Relaxed surfaces of In2Sc3Zr3 (R-3m)

Miller indices refer to the conventional cell with roughly a = 6.3 Å, c = 15.6 Å. A slab's termination, or an adsorbate's site, needn't be the most stable one. Unless it was free, the lattice is the bulk crystal's, which may come from another functional.

A (0001) slab (4 In, 6 Sc and 6 Zr atoms, net moment 1.4 μB), relaxed in r2SCAN with the first 8 atoms held:
16
Lattice="6.3317 0 0 -3.1659 5.4834 0 0 0 22.8157" pbc="T T F"
In 0 0 10.105
Zr 3.166 0 10.105
Zr -1.583 2.742 10.105
Zr 1.583 2.742 10.105
Sc 0 1.828 12.71
In 3.166 1.828 12.71
Sc -1.583 4.57 12.71
Sc 1.583 4.57 12.71
In 0 3.656 7.5
Sc 1.59 0.918 7.568
Sc 4.742 0.918 7.568
Sc 3.166 3.648 7.568
Zr 1.621 0.936 15.254
Zr 4.711 0.936 15.254
Zr 3.166 3.612 15.254
In 0 3.656 15.372

A (10-11) slab (8 In, 12 Sc and 12 Zr atoms), relaxed in r2SCAN with the first 16 atoms held:
32
Lattice="6.3317 0 0 0 11.0435 0 0 0 22.7615" pbc="T T F"
In 0 0 10.087
Sc 3.166 0 10.087
Zr 1.583 2.761 10.087
Zr 4.749 2.761 10.087
Sc 0 5.522 10.087
In 3.166 5.522 10.087
Zr 1.583 8.283 10.087
Zr 4.749 8.283 10.087
Sc 1.583 0.908 12.674
Sc 4.749 0.908 12.674
In 0 3.668 12.674
Zr 3.166 3.668 12.674
Sc 1.583 6.429 12.674
Sc 4.749 6.429 12.674
Zr 0 9.19 12.674
In 3.166 9.19 12.674
In 3.166 1.828 7.505
Sc 1.621 4.614 7.519
Sc 4.711 4.614 7.519
In 0 7.35 7.505
Sc 1.545 10.136 7.519
Sc 4.787 10.136 7.519
Zr 0 1.864 7.659
Zr 3.166 7.385 7.659
Zr 1.573 4.531 15.141
Zr 4.759 4.531 15.141
Zr 1.593 10.052 15.141
Zr 4.739 10.052 15.141
Sc 0 1.848 15.317
In 3.166 1.786 15.27
In 0 7.307 15.27
Sc 3.166 7.37 15.317

A (01-12) slab (12 In, 18 Sc and 18 Zr atoms), relaxed in r2SCAN with the first 16 atoms held:
48
Lattice="6.3317 0 0 0 12.7299 0 0 0 26.2221" pbc="T T F"
Zr 1.583 1.608 11.989
Zr 4.749 1.608 11.989
Sc 1.583 4.79 11.989
Sc 4.749 4.79 11.989
Zr 1.583 7.973 11.989
Zr 4.749 7.973 11.989
Sc 1.583 11.155 11.989
Sc 4.749 11.155 11.989
In 0 0.033 14.233
Zr 3.166 0.033 14.233
Sc 0 3.216 14.233
In 3.166 3.216 14.233
In 0 6.398 14.233
Zr 3.166 6.398 14.233
Sc 0 9.58 14.233
In 3.166 9.58 14.233
Sc 1.552 1.583 7.512
Sc 4.78 1.583 7.512
Sc 1.552 7.948 7.512
Sc 4.78 7.948 7.512
Zr 1.528 4.733 7.576
Zr 4.803 4.733 7.576
Zr 1.528 11.098 7.576
Zr 4.803 11.098 7.576
In 0 0.012 9.719
Sc 3.166 0.001 9.693
Zr 0 3.201 9.723
In 3.166 3.179 9.707
In 0 6.377 9.719
Sc 3.166 6.366 9.693
In 3.166 9.544 9.707
Zr 0 9.566 9.723
Sc 1.602 1.625 16.527
Sc 4.73 1.625 16.527
Zr 1.589 4.841 16.527
Zr 4.743 4.841 16.527
Sc 1.602 7.99 16.527
Sc 4.73 7.99 16.527
Zr 1.589 11.206 16.527
Zr 4.743 11.206 16.527
In 3.166 3.199 18.645
In 3.166 9.564 18.645
In 0 0.127 18.657
Zr 0 3.364 18.653
In 0 6.492 18.657
Zr 0 9.729 18.653
Sc 3.166 6.349 18.839
Sc 3.166 12.714 18.839

A (01-15) slab (16 In, 24 Sc and 24 Zr atoms, net moment 6 μB), relaxed in r2SCAN with the first 32 atoms held:
64
Lattice="6.3317 0 0 0 21.0401 0 0 0 27.2214" pbc="T T F"
Sc 1.583 4.367 11.574
Sc 4.749 4.367 11.574
In 0 9.627 11.574
Zr 3.166 9.627 11.574
Sc 1.583 14.887 11.574
Sc 4.749 14.887 11.574
Zr 0 20.147 11.574
In 3.166 20.147 11.574
In 0 1.986 12.932
Sc 3.166 1.986 12.932
Zr 1.583 7.246 12.932
Zr 4.749 7.246 12.932
Sc 0 12.506 12.932
In 3.166 12.506 12.932
Zr 1.583 17.766 12.932
Zr 4.749 17.766 12.932
Zr 0 4.864 14.29
In 3.166 4.864 14.29
Sc 1.583 10.124 14.29
Sc 4.749 10.124 14.29
In 0 15.384 14.29
Zr 3.166 15.384 14.29
Sc 1.583 20.644 14.29
Sc 4.749 20.644 14.29
Zr 1.583 2.482 15.648
Zr 4.749 2.482 15.648
In 0 7.742 15.648
Sc 3.166 7.742 15.648
Zr 1.583 13.002 15.648
Zr 4.749 13.002 15.648
Sc 0 18.262 15.648
In 3.166 18.262 15.648
In 3.166 0.947 7.606
Sc 0 1.24 7.564
Zr 3.166 3.788 8.873
Sc 1.562 19.726 8.883
Sc 4.769 19.726 8.883
In 0 3.884 8.979
Sc 1.597 9.243 8.993
Sc 4.734 9.243 8.993
Sc 0 6.728 10.071
Zr 1.587 1.498 10.2
Zr 4.745 1.498 10.2
In 3.166 6.765 10.156
In 0 17.282 10.208
Sc 3.166 17.308 10.241
Zr 1.606 11.949 10.297
Zr 4.726 11.949 10.297
Sc 1.614 15.833 16.938
Sc 4.717 15.833 16.938
Zr 3.166 0.062 17.012
In 0 0.159 17.024
Sc 1.579 5.369 16.993
Sc 4.753 5.369 16.993
In 3.166 10.613 17.026
Zr 0 10.705 17.087
Zr 1.568 8.286 18.195
Zr 4.764 8.286 18.195
In 0 13.575 18.3
Zr 1.657 18.845 18.337
Zr 4.675 18.845 18.337
Sc 3.166 13.367 18.402
Zr 0 16.577 19.323
In 3.166 16.465 19.489
